Relaxed point defects in BiNbKRbO6 (Pc)

Each is one defect in a periodic cell, named by the atoms that it adds and removes. Nearby atoms may have rearranged, and its site needn't be the most stable one. Unless it was free, the lattice is the bulk crystal's, which may come from another functional.

One interstitial Bi atom (Bi9K8Nb8O48Rb8, charge +3), loosely relaxed in r2SCAN:
81
Lattice="-8.1661 -5.8633 5.8788 8.1661 -5.8633 -5.8788 8.1773 -5.8633 5.9085" pbc="T T T"
O 8.336 -6.035 -4.557
O 10.26 -7.416 -3.199
Bi 8.132 -7.428 -2.887
O 6.055 -7.324 -2.89
Nb 4.05 -7.233 -2.833
O 4.042 -8.822 -1.492
O 4.041 -5.933 -1.497
O 4.074 -2.928 -1.523
O 12.204 -8.788 -1.444
O 8.33 -8.648 -1.237
O 2.078 -10.572 -0.109
Nb 4.183 -10.176 -0.117
K 2.099 -1.686 -0.142
O 10.322 -10.358 -0.011
Bi 8.217 -10.293 0.037
O 6.087 -10.248 -0.007
Rb 6.08 -7.357 0.049
O 6.042 -4.489 -0.038
O 2.112 -4.433 -0.023
O 14.232 -10.212 0.088
K 2.132 -7.338 0.094
Nb 12.23 -10.245 0.232
Nb 4.057 -4.439 0.201
O 4.025 -11.886 1.293
O 8.224 -11.917 1.318
O 0.037 -6.052 1.274
O 8.215 -6.071 1.312
O 3.891 -9.061 1.382
O 4.079 -5.868 1.449
O 12.262 -11.719 1.525
O 12.202 -8.83 1.468
O 4.089 -3.04 1.471
O 0.011 -3.122 1.617
O 0.351 -9.03 1.676
O 8.3 -8.999 1.66
Bi 2.205 -11.142 2.04
O -2.108 -7.389 2.836
O 6.061 -7.342 2.847
O 10.315 -13.237 2.905
Bi -0.011 -7.298 2.932
Rb -2.057 -4.43 2.943
O 6.067 -13.21 2.988
Bi 8.201 -13.196 2.963
Rb -2.009 -10.261 2.997
Rb 6.024 -10.269 2.952
K 10.272 -10.245 3.042
Bi 8.181 -7.363 2.95
O 2.144 -7.109 2.97
K 2.073 -4.387 2.991
Rb 6.098 -4.405 2.983
Nb 4.157 -13.314 3.12
Nb -4.093 -7.38 3.102
Nb 4.131 -7.189 3.19
K 2.038 -9.337 3.936
O 3.897 -11.775 4.217
O 0.335 -11.563 4.205
O 8.25 -11.571 4.229
O -4.054 -5.904 4.314
O 0.004 -5.695 4.263
O 4.159 -5.806 4.436
O 4.196 -8.601 4.466
O 8.322 -14.461 4.626
O 8.215 -8.688 4.566
O -0.136 -8.567 4.681
Bi 8.134 -16.11 5.832
O 6.049 -10.311 5.829
Rb 6.081 -13.182 5.916
Bi 8.173 -10.295 5.887
Rb -2.123 -7.335 5.946
K 2.131 -13.157 5.96
Bi -0.031 -10.292 5.954
K 2.131 -7.26 6.049
Rb 6.157 -7.332 5.968
O 2.112 -10.245 6.146
Nb 4.107 -10.251 6.166
O 4.112 -11.713 7.326
O 4.142 -8.831 7.388
O 0.015 -8.981 7.591
O 2.125 -13.163 8.835
K 2.079 -10.298 8.886
O -0.067 -11.615 10.147

O in place of one Rb atom (Bi8K8Nb8O49Rb7, charge +1), loosely relaxed in r2SCAN:
80
Lattice="-8.1661 -5.8633 5.8788 8.1661 -5.8633 -5.8788 8.1773 -5.8633 5.9085" pbc="T T T"
O 6.036 -7.294 -3.011
Bi 8.166 -7.325 -2.914
Nb 4.097 -7.332 -2.693
O 4.081 -8.804 -1.53
O 4.048 -5.862 -1.528
O 4.001 -2.917 -1.492
O 8.165 -8.615 -1.292
Nb 4.098 -10.46 -0.094
O 6.046 -4.368 -0.096
Nb 4.093 -4.204 -0.099
Bi 0.023 -10.252 -0.008
O 6.047 -10.32 -0.036
O 14.213 -10.278 -0.004
Bi 8.164 -10.207 0.017
O 2.168 -10.087 0.032
O 10.303 -10.141 0.001
K 1.984 -7.322 -0.007
Bi 0.022 -4.407 -0.005
O 2.163 -4.555 0.069
Nb 12.235 -10.274 0.181
O 4.707 -7.327 0.602
O 4.264 -8.478 1.335
O 4.27 -6.181 1.34
O 8.068 -6.074 1.294
O 0.156 -11.798 1.379
O 8.288 -11.819 1.355
O 4.042 -11.616 1.403
O 12.211 -11.647 1.439
O -0.008 -5.933 1.408
O 4.077 -3.051 1.398
O 0.025 -8.865 1.562
O 0.095 -3.015 1.567
O 8.249 -8.996 1.714
O 2.187 -7.32 2.82
O 2.136 -13.246 2.905
O 6.049 -13.18 2.877
Bi 8.186 -13.196 2.932
O 10.314 -13.223 2.934
Rb -2.019 -10.273 2.937
K 2.102 -10.257 2.914
Bi 8.15 -7.333 2.946
K 2.096 -4.362 2.945
Rb 6.105 -4.415 2.942
Rb 6.084 -10.273 2.953
K 10.234 -10.298 2.984
O -2.135 -7.333 3.016
Bi 0.034 -7.326 2.968
Rb -2.008 -4.376 2.957
Nb 4.066 -13.197 3.143
O 6.029 -7.347 3.181
Nb 4.08 -7.331 3.312
O 0.192 -11.553 4.22
O 8.24 -11.648 4.327
O 0.181 -5.734 4.322
O 4.092 -14.623 4.383
O 4.058 -11.775 4.387
O -4.154 -5.885 4.394
O 4.003 -5.847 4.45
O 8.2 -14.568 4.505
O 3.989 -8.821 4.45
O 0.198 -8.697 4.546
O 8.362 -8.682 4.557
K 2.043 -13.186 5.892
Rb 6.15 -13.191 5.901
Bi -0.005 -10.317 5.879
O 6.042 -10.26 5.853
K -6.092 -7.332 5.93
Rb -2.008 -7.338 5.902
O 2.133 -10.362 5.964
K 2.066 -7.343 6.024
Rb 6.178 -7.331 5.999
Nb 4.07 -10.243 6.067
O 4.079 -8.863 7.318
O 4.107 -14.627 7.383
O 4.118 -11.75 7.393
O 0.083 -8.946 7.47
O 2.141 -13.167 8.757
Nb 4.068 -13.189 8.75
K 2.077 -10.222 8.856
O 0.186 -11.632 10.198

O in place of one Rb atom (Bi8K8Nb8O49Rb7, charge -1), loosely relaxed in r2SCAN:
80
Lattice="-8.1661 -5.8633 5.8788 8.1661 -5.8633 -5.8788 8.1773 -5.8633 5.9085" pbc="T T T"
O 8.251 -6.034 -4.655
O 6.018 -7.299 -2.986
Bi 8.139 -7.232 -2.989
O 10.243 -7.417 -2.859
Rb 6.027 -4.361 -2.935
Nb 4.069 -7.326 -2.702
O 3.98 -2.879 -1.552
O 4.064 -8.765 -1.483
O 4.03 -5.875 -1.493
O 7.939 -8.162 -0.824
O 10.248 -10.147 -0.118
O 6.034 -10.292 0.034
O 14.19 -10.279 0.006
O 2.122 -10.239 -0.04
O 7.119 -7.335 -0.001
Bi -0.001 -4.402 0.017
O 2.118 -4.428 0.007
O 6.028 -4.364 -0.036
Bi 8.148 -10.298 0.104
K 2.08 -7.334 0.06
Nb 12.213 -10.256 0.171
Nb 4.063 -10.216 0.197
Nb 4.066 -4.457 0.185
O 7.935 -6.498 0.827
O 8.266 -11.945 1.332
O 4.013 -11.69 1.444
O 12.161 -11.666 1.437
O 12.213 -8.819 1.422
O 0.039 -5.96 1.371
O 4.042 -2.976 1.42
O 4.034 -8.824 1.466
O 4.065 -5.844 1.457
O 0.041 -8.912 1.577
O 0.042 -3.101 1.721
O 8.316 -9.126 1.809
O 6.033 -13.202 2.914
O -2.152 -7.323 2.942
Bi -0.009 -7.303 2.937
O 2.115 -7.311 2.913
Bi 8.179 -13.224 2.957
O 10.303 -13.22 2.963
Rb 6.058 -10.289 3.014
K 2.136 -10.211 2.954
O 6.035 -7.364 2.982
Bi 8.15 -7.427 2.993
Rb -2.121 -4.383 2.993
K 2.133 -4.431 2.959
Rb 6.056 -4.412 2.978
Nb 4.058 -13.204 3.1
K 10.306 -10.305 3.06
Nb -4.133 -7.304 3.095
Nb 4.059 -7.34 3.106
O 0.116 -11.406 4.078
O 8.217 -11.631 4.327
O 0.043 -5.624 4.262
O 4.087 -14.638 4.357
O 4.051 -11.777 4.365
O 4.013 -8.781 4.388
O -4.139 -5.89 4.359
O 4.039 -5.908 4.378
O 8.218 -14.546 4.537
O 0.089 -8.573 4.568
O 8.283 -8.618 4.668
Bi -0.028 -10.231 5.788
Bi 8.174 -16.122 5.874
K 2.247 -13.192 5.925
Rb 6.102 -13.193 5.928
O 2.082 -10.363 5.94
O 6.031 -10.24 5.889
K -6.025 -7.341 5.933
Rb -2.124 -7.333 5.914
K 2.126 -7.343 5.945
Rb 6.048 -7.329 5.934
Nb 4.056 -10.249 6.071
O 4.094 -11.688 7.321
O 4.037 -8.833 7.328
O 0.063 -9.065 7.522
O 2.083 -13.077 8.688
K 2.146 -10.224 8.918
O 0.056 -11.568 10.056

O in place of one Rb atom (Bi8K8Nb8O49Rb7, charge -3), loosely relaxed in r2SCAN:
80
Lattice="-8.1661 -5.8633 5.8788 8.1661 -5.8633 -5.8788 8.1773 -5.8633 5.9085" pbc="T T T"
O 6.039 -7.285 -3.071
Bi 8.159 -7.333 -2.913
Nb 4.111 -7.141 -2.773
O 4.047 -5.544 -1.663
O 4.108 -9.031 -1.589
O 8.271 -8.918 -1.587
O 12.246 -8.805 -1.47
O 4.433 -7.769 -0.908
Bi 0.019 -10.272 0
O 2.145 -10.265 -0.018
O 10.309 -10.269 -0.022
O 14.212 -10.269 0.022
Bi 8.157 -10.233 0.012
Bi 0.014 -4.383 -0.008
O 2.131 -4.383 -0.027
O 6.052 -4.38 0.005
O 6.04 -10.313 0.053
K 2.042 -7.324 0.077
Nb 4.085 -4.455 0.148
Nb 12.234 -10.222 0.169
Nb 4.085 -10.3 0.254
O 12.228 -8.823 1.443
O 0.06 -8.727 1.402
O 8.319 -8.723 1.408
O 4.041 -5.865 1.406
O 4.071 -2.995 1.45
O 0.062 -2.847 1.39
O 4.049 -11.775 1.454
O 12.225 -11.686 1.479
O 4.023 -8.929 1.545
O 0.087 -5.778 1.544
O 0.114 -11.653 1.558
O 8.29 -11.64 1.567
O 2.136 -13.244 2.937
O 6.055 -13.215 2.942
O -2.127 -7.299 2.916
Bi 0.012 -7.32 2.949
O 2.137 -7.331 2.921
O 6.038 -7.334 2.925
Bi 8.157 -7.317 2.919
Bi 8.202 -13.194 2.96
K 2.083 -10.275 3.023
Rb 6.12 -10.272 3.003
Rb -2.013 -10.2 2.956
K 10.23 -10.187 2.989
Rb -2.026 -4.397 2.957
K 2.105 -4.415 2.974
Rb 6.111 -4.415 2.973
Nb 4.069 -13.228 3.105
O 10.362 -13.202 3.056
Nb -4.11 -7.287 3.128
Nb 4.082 -7.341 3.098
O 8.226 -8.843 4.349
O 8.24 -14.728 4.368
O 4.065 -11.794 4.359
O 0.08 -8.853 4.36
O 4.075 -8.761 4.388
O -4.099 -8.676 4.394
O -4.106 -5.866 4.39
O 4.071 -5.906 4.365
O 0.135 -11.803 4.486
O 8.236 -11.802 4.511
O 8.238 -5.951 4.504
O 0.078 -5.948 4.515
O 2.139 -10.252 5.846
K 2.099 -13.167 5.936
Rb 6.113 -13.179 5.933
Bi -0.003 -10.286 5.89
O 6.046 -10.258 5.891
K -6.084 -7.347 5.929
Rb -2.046 -7.349 5.931
K 2.1 -7.313 5.937
Rb 6.111 -7.319 5.909
Nb 4.065 -10.221 6.082
O 4.06 -11.672 7.333
O 4.057 -8.804 7.317
O 0.123 -8.725 7.288
O 0.157 -11.589 7.486
O 2.138 -13.171 8.82
K 2.094 -10.243 8.893

O in place of one Rb atom (Bi8K8Nb8O49Rb7, charge +2, atomic moments summing to 0.9 μB), loosely relaxed in r2SCAN:
80
Lattice="-8.1661 -5.8633 5.8788 8.1661 -5.8633 -5.8788 8.1773 -5.8633 5.9085" pbc="T T T"
O 8.325 -5.981 -4.553
O 6.041 -7.295 -3.007
Bi 8.167 -7.325 -2.912
Nb 4.094 -7.33 -2.696
O 4.081 -8.794 -1.519
O 4.043 -5.871 -1.515
O 4.015 -2.9 -1.499
O 8.174 -8.595 -1.27
Nb 4.091 -10.479 -0.116
O 6.041 -4.387 -0.089
Nb 4.091 -4.181 -0.12
Bi 0.021 -10.252 -0.008
O 6.044 -10.295 -0.023
O 14.218 -10.271 0.016
Bi 8.16 -10.209 0.017
O 2.159 -10.106 -0.012
O 10.301 -10.15 -0.004
K 1.99 -7.324 -0.027
O 2.158 -4.527 0.045
Bi 0.02 -4.404 -0.003
Nb 12.232 -10.277 0.193
O 4.687 -7.323 0.606
O 8.295 -11.836 1.334
O 4.297 -8.446 1.309
O 4.305 -6.204 1.315
O 8.075 -6.107 1.261
O 0.03 -6.002 1.34
O 4.036 -11.601 1.401
O 4.074 -3.057 1.393
O 12.206 -11.647 1.453
O 0.072 -8.918 1.623
O 0.089 -3.075 1.627
O 8.258 -9.007 1.733
O 2.201 -7.314 2.84
O 2.131 -13.244 2.892
O 6.051 -13.179 2.873
Bi 8.181 -13.196 2.934
O 10.301 -13.23 2.947
Rb -2.022 -10.272 2.939
K 2.13 -10.264 2.918
Bi 8.148 -7.331 2.944
Rb 6.087 -4.405 2.943
Rb 6.075 -10.275 2.955
K 10.243 -10.291 2.987
O -2.129 -7.337 2.991
Bi 0.032 -7.326 2.965
Rb -2.016 -4.381 2.961
K 2.113 -4.36 2.955
O 6.012 -7.351 3.136
Nb 4.066 -13.197 3.156
Nb 4.068 -7.332 3.358
O 0.196 -11.525 4.191
O 8.241 -11.599 4.285
O 0.171 -5.713 4.282
O 4.087 -14.622 4.388
O 4.054 -11.778 4.394
O -4.136 -5.9 4.391
O 8.177 -14.539 4.546
O 3.995 -8.828 4.464
O 4.011 -5.841 4.468
O 0.189 -8.651 4.583
O 8.336 -8.642 4.599
K 2.05 -13.187 5.902
Rb 6.132 -13.194 5.903
Bi -0.007 -10.317 5.881
O 6.049 -10.265 5.863
K -6.084 -7.333 5.926
Rb -2.006 -7.334 5.902
O 2.132 -10.353 5.96
K 2.076 -7.341 6.03
Rb 6.164 -7.332 5.997
Nb 4.069 -10.241 6.079
O 4.077 -8.861 7.328
O 4.095 -14.63 7.386
O 4.11 -11.746 7.394
O 0.077 -8.972 7.498
Nb 4.068 -13.193 8.733
O 2.142 -13.162 8.785
K 2.08 -10.229 8.856
O 0.144 -11.586 10.148

O in place of one Rb atom (Bi8K8Nb8O49Rb7, charge -2, atomic moments summing to 0.9 μB), loosely relaxed in r2SCAN:
80
Lattice="-8.1661 -5.8633 5.8788 8.1661 -5.8633 -5.8788 8.1773 -5.8633 5.9085" pbc="T T T"
O 6.041 -7.25 -3.096
O 10.304 -7.406 -2.91
Bi 8.158 -7.334 -2.908
O 8.226 -8.897 -1.56
O 3.996 -5.63 -1.65
O 4.084 -8.968 -1.451
O 12.253 -8.826 -1.452
O 4.77 -7.897 -1.019
Bi 0.019 -10.278 0.002
O 2.16 -10.28 -0.026
O 10.305 -10.261 -0.023
O 14.202 -10.269 0.031
Bi 8.149 -10.235 0.014
Bi 0.014 -4.379 -0.008
O 2.131 -4.379 -0.014
O 6.036 -4.399 -0.009
K 2.063 -1.501 0.042
O 6.015 -10.352 0.071
Nb 12.228 -10.125 0.07
K 2.088 -7.326 0.053
Nb 4.078 -4.443 0.175
Nb 4.076 -10.366 0.312
O 12.226 -8.818 1.43
O 0.077 -8.744 1.413
O 8.288 -8.746 1.427
O 4.037 -5.878 1.411
O 0.054 -2.868 1.416
O 4.032 -11.829 1.518
O 0.135 -11.673 1.542
O 8.291 -11.67 1.544
O 12.202 -11.699 1.46
O 4.021 -8.935 1.53
O 0.07 -5.799 1.519
O 4.075 -3.004 1.462
O -2.133 -7.297 2.921
Bi 0.013 -7.318 2.945
O 2.133 -7.332 2.923
O 6.03 -7.333 2.935
Bi 8.155 -7.316 2.913
O 6.042 -13.212 2.965
Bi 8.201 -13.2 2.962
O 10.366 -13.238 3.039
Nb 12.266 -12.884 2.952
K 2.063 -10.257 3.045
Rb 6.149 -10.258 3.022
Rb -2.006 -10.189 2.96
K 10.213 -10.162 2.98
Rb -2.035 -4.383 2.966
K 2.074 -4.415 2.967
Rb 6.142 -4.418 2.964
Nb 4.064 -13.192 3.106
Nb -4.115 -7.287 3.134
Nb 4.078 -7.333 3.107
O 8.25 -14.708 4.398
O 4.058 -11.799 4.383
O 0.064 -8.83 4.382
O 4.071 -8.764 4.393
O 8.231 -8.816 4.373
O -4.102 -8.696 4.382
O -4.108 -5.864 4.408
O 4.067 -5.892 4.366
O 0.129 -11.781 4.463
O 8.257 -11.778 4.485
O 0.061 -5.918 4.486
O 8.241 -5.923 4.476
Rb 6.143 -13.157 5.943
K 2.071 -13.147 5.947
Bi -0.009 -10.29 5.889
O 2.138 -10.236 5.861
O 6.041 -10.249 5.897
Rb -2.025 -7.368 5.933
K 2.066 -7.316 5.903
Rb 6.141 -7.311 5.887
Nb 4.062 -10.21 6.093
O 4.06 -11.661 7.34
O 0.099 -8.753 7.312
O 4.066 -8.787 7.344
O 0.151 -11.615 7.458
O 2.138 -13.169 8.818
K 2.089 -10.245 8.884

O in place of one K atom (Bi8K7Nb8O49Rb8, charge -1), loosely relaxed in r2SCAN:
80
Lattice="-8.1661 -5.8633 5.8788 8.1661 -5.8633 -5.8788 8.1773 -5.8633 5.9085" pbc="T T T"
O 5.998 -7.324 -2.944
Bi 8.169 -7.327 -2.939
Rb 6.086 -4.4 -2.898
O 8.233 -8.804 -1.471
O 12.23 -8.777 -1.46
O 4.049 -2.917 -1.504
O 3.9 -8.485 -1.359
O 3.908 -6.136 -1.352
O 3.319 -7.315 -0.662
O 2.144 -10.332 0.012
Bi 8.16 -10.271 0.004
O 10.312 -10.283 -0.002
O 14.206 -10.267 -0.006
Bi 0.038 -10.24 -0.007
O 5.993 -10.242 -0.041
Rb 6.102 -7.326 0.043
Bi 0.036 -4.417 -0.002
O 5.996 -4.414 -0.037
O 2.143 -4.31 0.024
K 2.033 -1.466 0.035
Nb 12.244 -10.13 0.059
K 10.19 -7.335 0.06
Nb 4.044 -10.279 0.274
Nb 4.044 -4.386 0.268
O 12.241 -8.838 1.425
O 0.052 -11.717 1.473
O 4.076 -11.738 1.516
O 8.189 -11.716 1.493
O 12.267 -11.708 1.469
O -0.035 -8.864 1.527
O 4.076 -8.899 1.523
O 8.244 -8.795 1.471
O -0.028 -5.781 1.543
O 4.066 -5.759 1.52
O 0.036 -2.926 1.461
Nb 12.229 -13.198 2.646
O 10.314 -13.189 2.76
O -2.142 -7.324 2.934
Bi 0.024 -7.328 2.905
O 6.038 -7.328 2.944
O 2.149 -13.199 2.951
O 6.027 -13.188 2.99
Bi 8.212 -13.191 2.982
K 10.234 -10.257 3.003
K 2.019 -10.237 2.999
Rb 6.15 -10.25 2.999
O 2.133 -7.336 2.961
Bi 8.189 -7.328 2.954
Rb -2.084 -4.393 2.979
K 2.019 -4.421 2.999
Rb 6.146 -4.417 2.995
Nb 4.078 -13.208 3.056
Nb -4.101 -7.326 3.147
Nb 4.056 -7.331 3.148
O 8.213 -14.714 4.374
O 0.078 -11.742 4.435
O 4.054 -11.744 4.422
O 8.229 -11.683 4.392
O 0.044 -8.788 4.403
O 4.07 -8.762 4.407
O 8.263 -8.796 4.429
O -4.124 -5.875 4.374
O 0.056 -5.897 4.43
O 4.064 -5.897 4.404
K 1.995 -7.332 5.844
Rb 6.181 -13.193 5.936
Nb 4.077 -10.409 5.926
O 6.039 -10.263 5.874
Bi -0.004 -10.249 5.885
O 2.147 -10.231 5.878
Rb -2.043 -7.326 5.912
Rb 6.181 -7.33 5.863
O 4.068 -11.69 7.304
O 0.022 -8.777 7.349
O 0.083 -11.698 7.377
O -4.08 -8.778 7.396
O 4.106 -8.815 7.359
O 2.151 -13.199 8.786
K 2.067 -10.261 8.878
O 0.107 -11.746 10.328

O in place of one K atom (Bi8K7Nb8O49Rb8, charge -3), loosely relaxed in r2SCAN:
80
Lattice="-8.1661 -5.8633 5.8788 8.1661 -5.8633 -5.8788 8.1773 -5.8633 5.9085" pbc="T T T"
O 8.159 -5.889 -4.427
Bi 8.151 -7.33 -2.931
Rb 6.095 -4.423 -2.895
Nb 4 -7.523 -2.781
O 5.969 -7.336 -2.838
O 4.047 -9.114 -1.64
O 3.965 -5.622 -1.612
O 4.053 -2.922 -1.478
O 8.245 -8.779 -1.441
O 3.579 -6.88 -0.942
O 2.111 -10.344 0.015
O 6.037 -10.267 -0.009
Bi 8.169 -10.275 0.008
O 10.294 -10.256 -0.014
O 14.207 -10.269 0
Bi 0.017 -10.245 -0.002
Bi 0.025 -4.426 0.002
O 6.023 -4.406 -0.007
Nb 4.038 -10.215 0.147
K 10.238 -7.353 0.061
Rb 6.102 -7.321 0.067
O 2.122 -4.299 0.067
Nb 12.236 -10.299 0.202
Nb 4.041 -4.35 0.255
O 12.234 -11.722 1.43
O 4.073 -8.82 1.419
O 4.068 -11.683 1.462
O 8.238 -11.737 1.474
O 12.235 -8.855 1.459
O 8.216 -8.812 1.494
O -0.027 -5.86 1.48
O 4.09 -5.734 1.537
O 0.003 -2.964 1.502
O -0.012 -8.901 1.56
O 10.295 -13.252 2.743
O 2.116 -13.163 2.91
O -2.131 -7.359 2.933
Bi 0.026 -7.342 2.912
O 2.131 -7.328 2.939
O 6.038 -7.321 2.948
Bi 8.199 -13.19 2.978
O 6.044 -13.148 2.973
K 2.067 -10.246 2.977
Rb 6.1 -10.245 2.983
K 10.199 -10.249 2.978
Bi 8.176 -7.336 2.966
Rb -2.04 -4.458 2.971
K 2.06 -4.387 3.016
Rb 6.108 -4.386 3.018
Nb 4.062 -13.146 3.101
Nb -4.103 -7.377 3.128
Nb 4.049 -7.314 3.111
O 8.193 -14.678 4.412
O 4.051 -14.578 4.361
O 0.079 -11.723 4.422
O 4.041 -11.707 4.418
O 8.235 -11.652 4.357
O 0.07 -8.767 4.437
O 4.059 -8.744 4.377
O -4.123 -5.99 4.395
O 0.082 -5.875 4.401
O 4.053 -5.891 4.391
O 8.233 -8.769 4.472
Rb 6.121 -13.213 5.936
Bi -0.003 -10.25 5.896
O 6.037 -10.268 5.882
O 2.13 -10.231 5.891
K -6.116 -7.312 5.942
Rb -2.054 -7.309 5.929
K 2.063 -7.345 5.91
Rb 6.102 -7.347 5.947
Nb 4.069 -10.311 6.048
O 4.059 -11.704 7.321
O -4.078 -8.753 7.345
O 0.084 -11.728 7.365
O -0.005 -8.806 7.383
O 4.088 -8.849 7.376
O 2.132 -13.231 8.792
K 2.033 -10.326 8.871
O 0.079 -11.733 10.316

O in place of one K atom (Bi8K7Nb8O49Rb8, charge -2, atomic moments summing to 0.9 μB), loosely relaxed in r2SCAN:
80
Lattice="-8.1661 -5.8633 5.8788 8.1661 -5.8633 -5.8788 8.1773 -5.8633 5.9085" pbc="T T T"
O 5.967 -7.321 -2.88
Bi 8.153 -7.326 -2.93
Rb 6.096 -4.42 -2.899
O 4.096 -9.004 -1.638
O 3.992 -5.692 -1.47
O 4.053 -2.929 -1.469
O 8.229 -8.781 -1.45
O 3.261 -6.765 -1.047
O 2.129 -10.307 -0.017
O 6.032 -10.258 -0.001
Bi 8.166 -10.272 0.008
O 10.3 -10.265 0
O 14.204 -10.284 0.018
Bi 0.022 -10.243 -0.006
Rb 6.065 -7.325 0.043
Bi 0.033 -4.421 0.003
O 6.002 -4.386 0.004
K 10.226 -7.367 0.068
O 2.144 -4.257 0.079
Nb 12.239 -10.307 0.221
Nb 4.048 -10.224 0.185
Nb 4.05 -4.29 0.31
O 4.066 -8.801 1.429
O 0.039 -11.741 1.458
O 4.058 -11.665 1.466
O 8.233 -11.733 1.481
O 12.222 -11.735 1.467
O -0.009 -8.884 1.541
O 12.234 -8.86 1.465
O 8.221 -8.808 1.483
O 0.015 -5.846 1.493
O 4.077 -5.726 1.522
O 0.009 -2.95 1.492
O 10.288 -13.299 2.728
Nb 12.203 -13.493 2.947
O -2.137 -7.36 2.94
Bi 0.026 -7.342 2.914
O 6.034 -7.324 2.946
O 2.13 -13.165 2.95
Bi 8.192 -13.193 2.974
O 6.034 -13.14 2.999
K 10.22 -10.254 2.98
K 2.058 -10.249 2.969
Rb 6.123 -10.245 2.977
O 2.136 -7.333 2.964
Bi 8.174 -7.338 2.959
Rb -2.023 -4.474 2.962
K 2.053 -4.407 3.03
Rb 6.122 -4.399 3.029
Nb 4.066 -13.198 3.112
Nb -4.101 -7.373 3.136
Nb 4.051 -7.329 3.123
O 8.195 -14.678 4.405
O 4.057 -14.585 4.394
O 0.055 -11.722 4.428
O 4.04 -11.694 4.425
O 8.296 -11.678 4.383
O 0.066 -8.779 4.429
O 4.063 -8.763 4.384
O -4.122 -5.96 4.38
O 0.077 -5.874 4.406
O 4.056 -5.893 4.399
O 8.24 -8.782 4.454
Rb 6.148 -13.226 5.946
Bi -0.005 -10.251 5.898
O 6.037 -10.285 5.877
O 2.139 -10.233 5.907
K -6.113 -7.295 5.938
Rb -2.049 -7.295 5.926
K 2.055 -7.346 5.887
Rb 6.126 -7.346 5.92
Nb 4.074 -10.401 5.956
O 4.06 -11.711 7.309
O 4.11 -8.837 7.348
O 0.062 -11.737 7.355
O -0.024 -8.807 7.377
O -4.069 -8.698 7.405
O 2.137 -13.229 8.802
K 2.043 -10.348 8.869
O 0.085 -11.733 10.313

Rb in place of one O atom (Bi8K8Nb8O47Rb9, charge +1), loosely relaxed in r2SCAN:
80
Lattice="-8.1661 -5.8633 5.8788 8.1661 -5.8633 -5.8788 8.1773 -5.8633 5.9085" pbc="T T T"
O 6.042 -7.239 -2.976
Bi 8.195 -7.345 -2.943
Nb 4.065 -7.075 -2.915
O 4.12 -8.582 -1.561
O 4.059 -5.761 -1.574
O 8.22 -8.839 -1.493
O 12.277 -8.907 -1.235
Nb 4.078 -9.781 -0.208
K 1.637 -1.71 -0.229
O 2.215 -10.269 -0.06
O 5.93 -10.365 0.02
Bi 0.018 -10.285 0.002
Bi 8.172 -10.28 0.013
K 2.014 -7.222 0.034
Rb 6.169 -7.227 0.018
O 2.115 -4.37 -0.044
O 6.04 -4.379 0.007
O 10.314 -10.278 0.085
O 14.214 -10.318 0.122
K 10.202 -7.327 0.153
Nb 4.059 -4.379 0.221
Nb 12.237 -10.254 0.287
Rb 3.868 -12.262 0.928
O 12.221 -11.798 1.437
O 0.118 -8.786 1.425
O 4.06 -8.787 1.37
O 8.176 -8.763 1.411
O 4.044 -5.841 1.402
O 0.004 -2.924 1.43
O 0.299 -11.725 1.489
O 0.086 -5.822 1.514
O 8.188 -11.684 1.552
O 12.24 -8.895 1.589
O 4.061 -3.042 1.601
O 2.218 -13.281 2.929
O 5.945 -13.207 2.872
Bi 0.032 -7.338 2.925
O 2.14 -7.332 2.901
O 6.015 -7.323 2.913
Bi 8.136 -7.344 2.926
Rb -2.017 -4.376 2.925
Bi 8.174 -13.214 2.961
O 10.321 -13.153 2.966
Rb 6.05 -10.27 2.976
Rb -1.988 -10.206 3.009
K 2.083 -10.209 3.036
K 10.17 -10.219 3.022
O -2.124 -7.31 2.962
K 2.036 -4.458 2.998
Rb 6.142 -4.451 3.006
Nb -4.111 -7.261 3.142
Nb 4.061 -7.309 3.163
Nb 4.083 -13.435 3.429
O 8.109 -8.908 4.319
O -4.123 -5.73 4.281
O 8.223 -14.72 4.396
O 0.144 -11.789 4.443
O 4.055 -11.839 4.401
O 0.143 -8.842 4.368
O 4.058 -8.772 4.382
O 4.053 -5.895 4.406
O 8.189 -11.827 4.491
O 0.136 -5.908 4.451
O 8.191 -5.917 4.458
O -4.109 -8.559 4.555
Rb -1.736 -7.448 5.795
Bi 0.035 -10.282 5.88
O 2.146 -10.282 5.874
O 6.024 -10.303 5.896
Bi 8.143 -10.297 5.89
Rb 6.108 -7.357 5.916
K 2.079 -7.346 5.929
Rb 6.155 -13.207 6.028
Nb 4.065 -10.25 6.118
O 4.054 -11.73 7.336
O 0.133 -8.784 7.338
O 0.087 -11.686 7.402
O 4.066 -8.837 7.356
K 2.031 -10.249 8.822
O 2.121 -13.219 8.852
